Relaxed crystal structures

CdFeF5 (Immm), relaxed in r2SCAN+U:
{"group": "Immm", "cell": {"a": 3.849, "b": 6.542, "c": 8.08}, "sites": [["Cd", "2a", 0, 0, 0], ["Fe", "2c", 0.5, 0.5, 0], ["F", "2d", 0.5, 0, 0.5], ["F", "4h", 0, 0.2986, 0.5], ["F", "4i", 0, 0, 0.2642]]}

FeF2 (I41/amd), relaxed in r2SCAN+U:
{"group": "I4_1/amd", "origin": 2, "cell": {"a": 7.577, "c": 3.234}, "sites": [["Fe", "4a", 0, 0.75, 0.125], ["F", "8c", 0, 0, 0]]}
